Relaxed structures from a DFT study of Mg on Al's site at the 1/2⟨110⟩ 60° dislocation in Al (Fm-3m)

They can include metastable forms and reference structures, such as a clean host or a free molecule. Learned potentials proposed many of the starting structures, and made any amorphous part.

The defect in the dipole's cell (Al629Mg), relaxed in PBEsol with the first 423 atoms held:
630
Lattice="43.3893 0 -0.7098 1.2841 27.7781 0.7352 0 0 8.5178" pbc="T T T"
Al 25.912 0.876 -0.267
Al 20.826 1.059 -0.305
Al 42.283 10.453 -0.291
Al 39.009 12.646 -0.262
Al 30.989 0.85 -0.162
Al 27.617 3.15 -0.191
Al 22.583 3.271 -0.233
Al 24.313 5.518 -0.17
Al 40.767 8.048 -0.192
Al 37.442 10.248 -0.186
Al 36.067 0.99 -0.058
Al 32.639 3.179 -0.118
Al 37.671 3.33 -0.068
Al 29.294 5.449 -0.14
Al 34.268 5.519 -0.109
Al 39.254 5.678 -0.104
Al 35.867 7.873 -0.133
Al 41.154 1.187 -0.003
Al 42.734 3.523 -0.03
Al 2.209 8.272 0.344
Al 3.698 10.674 0.251
Al 0.896 5.864 0.652
Al 35.736 26.431 0.666
Al 2.873 1.386 0.794
Al 4.491 3.717 0.83
Al 39.265 24.295 0.781
Al 44.328 24.488 0.819
Al 40.845 26.63 0.753
Al 41.233 19.77 0.943
Al 42.745 22.14 0.854
Al 8.019 1.49 0.991
Al 42.991 15.171 1.014
Al 39.718 17.365 1.043
Al 23.372 0.953 1.127
Al 18.273 1.177 1.109
Al 13.153 1.408 1.09
Al 9.747 3.768 1.118
Al 6.125 5.994 1.135
Al 41.42 12.756 1.096
Al 28.449 0.841 1.194
Al 25.104 3.194 1.203
Al 20.053 3.373 1.179
Al 14.944 3.61 1.175
Al 21.814 5.596 1.242
Al 43.195 8.152 1.166
Al 39.868 10.345 1.187
Al 33.527 0.907 1.316
Al 30.129 3.143 1.265
Al 35.153 3.246 1.332
Al 26.805 5.466 1.262
Al 31.78 5.468 1.298
Al 36.758 5.592 1.316
Al 16.768 5.804 1.251
Al 41.759 5.77 1.322
Al 11.492 6.012 1.274
Al 18.676 8.045 1.302
Al 38.322 7.954 1.264
Al 13.914 8.303 1.338
Al 38.609 1.086 1.392
Al 40.196 3.424 1.367
Al 9.278 8.399 1.398
Al 15.6 10.571 1.396
Al 10.841 10.766 1.463
Al 12.485 13.056 1.479
Al 14.131 15.335 1.505
Al 9.285 15.421 1.545
Al 15.8 17.611 1.541
Al 2.543 26.828 1.519
Al 4.59 8.361 1.597
Al 6.091 10.733 1.584
Al 7.673 13.087 1.55
Al 4.438 15.35 1.617
Al 1.169 17.57 1.647
Al 6.042 17.709 1.586
Al 10.927 17.733 1.557
Al 2.744 19.945 1.594
Al 12.593 20.028 1.586
Al 7.667 20.05 1.58
Al 4.342 22.299 1.57
Al 14.298 22.302 1.631
Al 9.317 22.37 1.6
Al 5.97 24.639 1.578
Al 7.621 26.969 1.622
Al 2.851 12.971 1.67
Al 16.026 24.549 1.694
Al 10.992 24.67 1.651
Al 12.698 26.944 1.728
Al 1.298 10.569 1.763
Al 17.784 26.762 1.766
Al 1.9 3.621 2.147
Al 38.295 26.529 2.14
Al 0.314 1.288 2.159
Al 3.465 5.945 2.217
Al 36.709 24.197 2.152
Al 41.802 24.394 2.223
Al 43.389 26.731 2.198
Al 5.437 1.463 2.298
Al 43.678 19.864 2.326
Al 40.24 22.048 2.268
Al 7.12 3.751 2.441
Al 43.83 12.869 2.449
Al 42.132 17.473 2.403
Al 20.826 1.059 2.534
Al 15.714 1.298 2.523
Al 10.59 1.477 2.476
Al 42.283 10.453 2.548
Al 40.58 15.061 2.495
Al 25.912 0.876 2.572
Al 27.617 3.15 2.649
Al 22.583 3.271 2.606
Al 17.508 3.488 2.596
Al 12.357 3.721 2.583
Al 40.767 8.048 2.648
Al 39.009 12.646 2.577
Al 30.989 0.85 2.677
Al 32.639 3.179 2.722
Al 29.294 5.449 2.7
Al 24.312 5.518 2.669
Al 34.268 5.519 2.73
Al 19.304 5.694 2.663
Al 39.254 5.678 2.736
Al 14.176 5.92 2.684
Al 8.78 6.023 2.666
Al 35.867 7.873 2.706
Al 16.274 8.166 2.736
Al 37.442 10.248 2.653
Al 36.067 0.99 2.781
Al 41.154 1.187 2.837
Al 37.671 3.33 2.771
Al 42.734 3.523 2.809
Al 11.592 8.408 2.785
Al 17.988 10.436 2.791
Al 13.221 10.698 2.846
Al 6.946 8.365 2.88
Al 8.466 10.761 2.934
Al 14.886 12.964 2.875
Al 10.078 13.096 2.929
Al 16.541 15.235 2.907
Al 11.711 15.399 2.942
Al 5.264 13.044 3.023
Al 6.861 15.402 2.995
Al 3.602 17.651 3.031
Al 8.484 17.739 2.988
Al 13.367 17.689 2.969
Al 5.204 20.01 3.003
Al 15.051 19.967 3.008
Al 10.131 20.057 3.002
Al 1.852 22.226 2.984
Al 6.83 22.35 3.002
Al 11.806 22.353 3.037
Al 3.457 24.572 2.968
Al 8.481 24.676 3.034
Al 5.082 26.911 2.983
Al 3.698 10.674 3.091
Al 2.017 15.271 3.087
Al 16.796 22.224 3.058
Al 18.557 24.448 3.121
Al 13.506 24.626 3.097
Al 10.161 26.978 3.105
Al 2.209 8.272 3.184
Al 20.337 26.644 3.191
Al 15.237 26.868 3.173
Al 0.896 5.864 3.491
Al 35.736 26.431 3.505
Al 2.873 1.386 3.633
Al 39.265 24.295 3.62
Al 40.845 26.63 3.592
Al 4.491 3.717 3.669
Al 42.745 22.14 3.694
Al 44.328 24.488 3.658
Al 8.019 1.49 3.83
Al 41.233 19.77 3.782
Al 18.273 1.177 3.948
Al 13.153 1.408 3.929
Al 41.42 12.756 3.935
Al 42.991 15.171 3.853
Al 39.718 17.365 3.882
Al 28.449 0.841 4.033
Al 23.372 0.953 3.966
Al 25.104 3.194 4.042
Al 20.053 3.373 4.018
Al 14.944 3.61 4.014
Al 9.747 3.768 3.958
Al 6.125 5.994 3.974
Al 43.195 8.152 4.005
Al 39.868 10.345 4.027
Al 30.129 3.143 4.105
Al 26.805 5.466 4.102
Al 31.78 5.468 4.137
Al 21.814 5.596 4.082
Al 16.768 5.804 4.09
Al 11.492 6.012 4.114
Al 18.676 8.045 4.142
Al 38.322 7.954 4.104
Al 33.527 0.907 4.155
Al 38.609 1.086 4.231
Al 35.153 3.246 4.171
Al 40.196 3.424 4.206
Al 36.758 5.592 4.155
Al 41.759 5.77 4.161
Al 13.914 8.303 4.177
Al 9.278 8.399 4.238
Al 15.6 10.571 4.235
Al 10.841 10.766 4.302
Al 12.485 13.056 4.318
Al 14.131 15.335 4.344
Al 4.59 8.361 4.436
Al 6.091 10.733 4.423
Al 7.673 13.087 4.389
Al 9.285 15.421 4.384
Al 15.8 17.611 4.38
Al 6.042 17.709 4.425
Al 10.927 17.733 4.397
Al 2.744 19.945 4.433
Al 12.593 20.028 4.425
Al 7.667 20.05 4.419
Al 4.342 22.299 4.409
Al 9.317 22.37 4.44
Al 5.97 24.639 4.417
Al 2.543 26.828 4.358
Al 2.851 12.971 4.509
Al 4.438 15.35 4.456
Al 1.169 17.57 4.487
Al 14.298 22.302 4.47
Al 16.026 24.549 4.533
Al 10.992 24.67 4.49
Al 7.621 26.969 4.461
Al 1.298 10.569 4.602
Al 17.784 26.762 4.605
Al 12.698 26.944 4.567
Al 0.314 1.288 4.998
Al 1.9 3.621 4.986
Al 36.709 24.197 4.991
Al 38.295 26.529 4.98
Al 43.389 26.731 5.037
Al 5.437 1.463 5.137
Al 3.465 5.945 5.056
Al 40.24 22.048 5.107
Al 41.802 24.394 5.062
Al 42.132 17.473 5.243
Al 43.678 19.864 5.165
Al 10.59 1.477 5.316
Al 7.12 3.751 5.281
Al 43.83 12.869 5.289
Al 40.58 15.061 5.334
Al 25.912 0.876 5.411
Al 20.826 1.059 5.374
Al 15.714 1.298 5.362
Al 22.583 3.271 5.445
Al 17.508 3.488 5.436
Al 12.357 3.721 5.422
Al 42.283 10.453 5.387
Al 39.009 12.646 5.417
Al 30.989 0.85 5.516
Al 27.617 3.15 5.488
Al 29.294 5.449 5.539
Al 24.312 5.518 5.508
Al 19.304 5.694 5.502
Al 14.176 5.92 5.523
Al 8.78 6.023 5.506
Al 35.867 7.873 5.545
Al 40.767 8.048 5.487
Al 37.442 10.248 5.493
Al 36.067 0.99 5.62
Al 32.639 3.179 5.561
Al 37.671 3.33 5.61
Al 42.734 3.523 5.648
Al 34.268 5.519 5.57
Al 39.254 5.678 5.575
Al 16.274 8.166 5.576
Al 11.592 8.408 5.624
Al 17.988 10.436 5.63
Al 41.154 1.187 5.676
Al 6.946 8.365 5.72
Al 13.221 10.698 5.685
Al 14.886 12.964 5.714
Al 16.541 15.235 5.746
Al 8.466 10.761 5.773
Al 10.078 13.096 5.768
Al 6.861 15.402 5.835
Al 11.711 15.399 5.781
Al 8.484 17.739 5.827
Al 13.367 17.689 5.809
Al 5.204 20.01 5.842
Al 15.051 19.967 5.847
Al 10.131 20.057 5.841
Al 1.852 22.226 5.823
Al 6.83 22.35 5.841
Al 3.457 24.572 5.807
Al 5.082 26.911 5.823
Al 3.698 10.674 5.93
Al 5.264 13.044 5.863
Al 2.017 15.271 5.926
Al 3.602 17.651 5.871
Al 16.796 22.224 5.897
Al 11.806 22.353 5.877
Al 13.506 24.626 5.936
Al 8.481 24.676 5.873
Al 10.161 26.978 5.945
Al 2.209 8.272 6.023
Al 18.557 24.448 5.96
Al 20.337 26.644 6.031
Al 15.237 26.868 6.012
Al 0.896 5.864 6.33
Al 35.736 26.431 6.344
Al 40.845 26.63 6.432
Al 2.873 1.386 6.472
Al 4.491 3.717 6.508
Al 42.745 22.14 6.533
Al 39.265 24.295 6.459
Al 44.328 24.488 6.497
Al 41.233 19.77 6.622
Al 8.019 1.49 6.669
Al 42.991 15.171 6.692
Al 39.718 17.365 6.722
Al 23.372 0.953 6.806
Al 18.273 1.177 6.787
Al 13.153 1.408 6.769
Al 9.747 3.768 6.797
Al 6.125 5.994 6.814
Al 43.195 8.152 6.845
Al 41.42 12.756 6.775
Al 28.449 0.841 6.873
Al 30.129 3.143 6.944
Al 25.104 3.194 6.882
Al 20.053 3.373 6.858
Al 14.944 3.61 6.853
Al 26.805 5.466 6.941
Al 21.814 5.596 6.921
Al 16.768 5.804 6.929
Al 38.322 7.954 6.943
Al 39.868 10.345 6.866
Al 33.527 0.907 6.995
Al 35.153 3.246 7.01
Al 40.196 3.424 7.046
Al 31.78 5.468 6.976
Al 36.758 5.592 6.995
Al 41.759 5.77 7
Al 11.493 6.012 6.953
Al 18.676 8.045 6.981
Al 13.914 8.303 7.016
Al 38.609 1.086 7.071
Al 9.278 8.399 7.077
Al 15.6 10.571 7.074
Al 10.841 10.766 7.142
Al 7.673 13.087 7.228
Al 12.485 13.056 7.157
Al 14.131 15.335 7.183
Al 9.285 15.421 7.223
Al 15.8 17.611 7.219
Al 10.927 17.733 7.236
Al 4.342 22.299 7.248
Al 2.543 26.828 7.197
Al 4.59 8.361 7.275
Al 6.091 10.733 7.262
Al 2.851 12.971 7.348
Al 4.438 15.35 7.295
Al 1.169 17.57 7.326
Al 6.042 17.709 7.265
Al 2.744 19.945 7.273
Al 12.593 20.028 7.264
Al 7.667 20.05 7.258
Al 14.298 22.302 7.31
Al 9.317 22.37 7.279
Al 5.97 24.639 7.256
Al 10.992 24.67 7.33
Al 7.621 26.969 7.301
Al 1.298 10.569 7.442
Al 16.026 24.549 7.372
Al 17.784 26.762 7.445
Al 12.698 26.944 7.406
Al 0.314 1.288 7.838
Al 1.9 3.621 7.826
Al 36.709 24.197 7.831
Al 38.295 26.529 7.819
Al 3.465 5.945 7.895
Al 40.24 22.048 7.947
Al 41.802 24.394 7.901
Al 43.389 26.731 7.876
Al 5.437 1.463 7.977
Al 43.678 19.864 8.005
Al 7.12 3.751 8.12
Al 43.83 12.869 8.128
Al 42.132 17.473 8.082
Al 15.714 1.298 8.202
Al 10.59 1.477 8.155
Al 40.58 15.061 8.174
Al 17.508 3.488 8.275
Al 12.357 3.721 8.262
Al 19.304 5.694 8.341
Al 8.78 6.023 8.345
Al 14.176 5.92 8.362
Al 16.274 8.166 8.415
Al 11.592 8.408 8.464
Al 17.988 10.436 8.47
Al 13.221 10.698 8.524
Al 6.946 8.365 8.559
Al 8.466 10.761 8.613
Al 14.886 12.964 8.553
Al 10.078 13.096 8.607
Al 16.541 15.235 8.586
Al 11.711 15.399 8.621
Al 13.367 17.689 8.648
Al 3.457 24.572 8.647
Al 5.264 13.044 8.702
Al 6.861 15.402 8.674
Al 3.602 17.651 8.71
Al 8.484 17.739 8.667
Al 5.204 20.01 8.681
Al 15.051 19.967 8.687
Al 10.131 20.057 8.68
Al 1.852 22.226 8.663
Al 16.796 22.224 8.737
Al 6.83 22.35 8.681
Al 11.806 22.353 8.716
Al 8.481 24.676 8.713
Al 5.082 26.911 8.662
Al 2.017 15.271 8.766
Al 18.557 24.448 8.8
Al 13.506 24.626 8.776
Al 10.161 26.978 8.784
Al 20.337 26.644 8.87
Al 15.237 26.868 8.852
Al 34.178 12.465 -0.155
Al 26.018 7.79 -0.125
Al 30.945 7.767 -0.119
Al 21.108 7.939 -0.125
Al 27.685 10.081 -0.097
Al 32.572 10.106 -0.125
Al 22.809 10.205 -0.079
Al 29.331 12.387 -0.084
Al 30.945 14.729 -0.088
Al 24.476 12.476 -0.044
Al 26.113 14.741 -0.018
Al 29.349 19.452 0.067
Al 27.11 21.835 0.191
Al 32.487 21.827 0.321
Al 28.865 24.059 0.344
Al 23.662 24.214 0.287
Al 25.455 26.417 0.371
Al 30.592 26.331 0.47
Al 34.12 24.101 0.629
Al 37.714 21.954 0.808
Al 38.173 14.948 1.142
Al 36.408 19.545 1.122
Al 36.597 12.544 1.214
Al 34.923 17.142 1.213
Al 28.481 7.76 1.298
Al 33.407 7.807 1.298
Al 23.559 7.851 1.293
Al 25.243 10.126 1.331
Al 30.129 10.075 1.313
Al 35.011 10.165 1.269
Al 31.757 12.412 1.304
Al 33.357 14.769 1.277
Al 20.39 10.312 1.353
Al 26.9 12.408 1.36
Al 22.067 12.582 1.393
Al 17.278 12.839 1.433
Al 28.546 14.698 1.382
Al 23.717 14.852 1.427
Al 30.18 17.055 1.385
Al 31.679 19.457 1.426
Al 18.937 15.112 1.469
Al 25.362 17.128 1.474
Al 20.616 17.385 1.511
Al 27.011 19.448 1.533
Al 22.329 19.657 1.565
Al 17.5 19.881 1.586
Al 29.827 21.802 1.634
Al 24.429 21.905 1.617
Al 19.304 22.128 1.638
Al 26.248 24.11 1.719
Al 21.099 24.334 1.704
Al 28.02 26.346 1.824
Al 22.893 26.524 1.777
Al 31.491 24.07 1.857
Al 33.173 26.356 2.001
Al 35.145 21.874 2.078
Al 38.809 19.665 2.427
Al 37.319 17.247 2.54
Al 35.766 14.845 2.632
Al 26.018 7.79 2.714
Al 30.945 7.766 2.72
Al 21.108 7.938 2.714
Al 27.686 10.081 2.743
Al 32.571 10.105 2.714
Al 34.178 12.465 2.683
Al 32.539 17.083 2.722
Al 34.03 19.457 2.711
Al 22.81 10.206 2.76
Al 29.331 12.387 2.757
Al 24.478 12.48 2.796
Al 19.67 12.707 2.832
Al 30.952 14.723 2.754
Al 26.125 14.76 2.82
Al 21.326 14.98 2.868
Al 27.772 17.057 2.859
Al 22.996 17.251 2.91
Al 18.216 17.507 2.948
Al 29.34 19.422 2.908
Al 24.685 19.524 2.968
Al 19.929 19.777 2.998
Al 27.113 21.827 3.033
Al 21.84 22.019 3.051
Al 23.663 24.214 3.125
Al 32.486 21.825 3.16
Al 28.863 24.059 3.183
Al 25.455 26.418 3.21
Al 30.592 26.33 3.308
Al 34.119 24.101 3.468
Al 37.715 21.955 3.647
Al 38.173 14.948 3.982
Al 36.41 19.546 3.961
Al 28.481 7.759 4.138
Al 33.408 7.806 4.137
Al 23.559 7.852 4.132
Al 35.01 10.166 4.108
Al 31.755 12.409 4.144
Al 36.596 12.545 4.053
Al 33.357 14.771 4.117
Al 34.928 17.143 4.052
Al 25.244 10.128 4.171
Al 30.13 10.072 4.151
Al 20.391 10.312 4.192
Al 26.899 12.414 4.197
Al 22.067 12.583 4.233
Al 28.537 14.715 4.211
Al 30.159 17.056 4.205
Al 17.278 12.838 4.272
Al 23.72 14.852 4.264
Al 18.936 15.112 4.308
Al 25.379 17.121 4.296
Al 20.612 17.384 4.35
Al 31.675 19.455 4.265
Al 27.016 19.424 4.358
Al 22.325 19.655 4.405
Al 17.499 19.882 4.426
Al 29.827 21.798 4.47
Al 24.433 21.909 4.456
Al 19.305 22.128 4.477
Al 21.101 24.334 4.543
Al 26.248 24.114 4.556
Al 22.893 26.525 4.617
Al 31.489 24.068 4.696
Al 28.02 26.348 4.663
Al 33.173 26.356 4.84
Al 35.147 21.873 4.917
Al 38.809 19.665 5.266
Al 37.319 17.248 5.379
Al 34.177 12.465 5.523
Al 35.766 14.845 5.472
Al 34.029 19.457 5.549
Al 26.018 7.79 5.554
Al 30.945 7.766 5.56
Al 21.108 7.938 5.553
Al 27.685 10.081 5.581
Al 32.572 10.106 5.554
Al 22.81 10.207 5.599
Al 29.33 12.387 5.592
Al 24.477 12.48 5.634
Al 30.951 14.722 5.587
Al 32.538 17.082 5.553
Al 19.67 12.707 5.671
Al 26.124 14.76 5.66
Al 21.326 14.98 5.707
Al 27.771 17.055 5.656
Al 22.996 17.25 5.742
Al 29.337 19.419 5.746
Al 18.216 17.508 5.787
Al 24.682 19.524 5.798
Al 19.929 19.778 5.838
Al 27.12 21.834 5.863
Al 21.839 22.019 5.89
Al 32.486 21.826 5.998
Al 28.864 24.062 6.021
Al 23.663 24.214 5.966
Al 25.454 26.418 6.049
Al 30.593 26.331 6.148
Al 34.119 24.101 6.307
Al 37.715 21.954 6.486
Al 38.173 14.948 6.821
Al 36.408 19.545 6.8
Al 35.01 10.165 6.948
Al 36.597 12.545 6.893
Al 34.923 17.142 6.891
Al 28.481 7.76 6.977
Al 33.408 7.807 6.976
Al 23.56 7.851 6.971
Al 25.243 10.126 7.01
Al 30.129 10.074 6.99
Al 20.39 10.312 7.031
Al 26.9 12.409 7.035
Al 31.756 12.411 6.984
Al 28.543 14.7 7.039
Al 33.356 14.77 6.956
Al 30.179 17.052 7.027
Al 22.067 12.581 7.072
Al 17.279 12.839 7.111
Al 23.717 14.851 7.102
Al 18.936 15.112 7.147
Al 25.362 17.128 7.119
Al 31.675 19.456 7.103
Al 20.616 17.386 7.189
Al 27.007 19.46 7.183
Al 22.329 19.659 7.244
Al 17.5 19.881 7.266
Al 29.828 21.807 7.305
Al 24.429 21.903 7.296
Al 19.303 22.129 7.317
Al 26.247 24.11 7.395
Al 21.099 24.334 7.383
Al 31.492 24.071 7.535
Al 28.02 26.345 7.503
Al 22.893 26.524 7.456
Al 33.173 26.356 7.679
Al 35.146 21.874 7.757
Al 38.808 19.665 8.106
Al 37.318 17.247 8.218
Al 35.766 14.845 8.31
Al 32.539 17.082 8.396
Al 34.03 19.458 8.387
Al 19.67 12.706 8.51
Al 21.326 14.979 8.546
Mg 27.772 17.07 8.516
Al 22.997 17.252 8.585
Al 18.217 17.507 8.627
Al 24.691 19.516 8.643
Al 19.93 19.778 8.677
Al 21.84 22.019 8.729
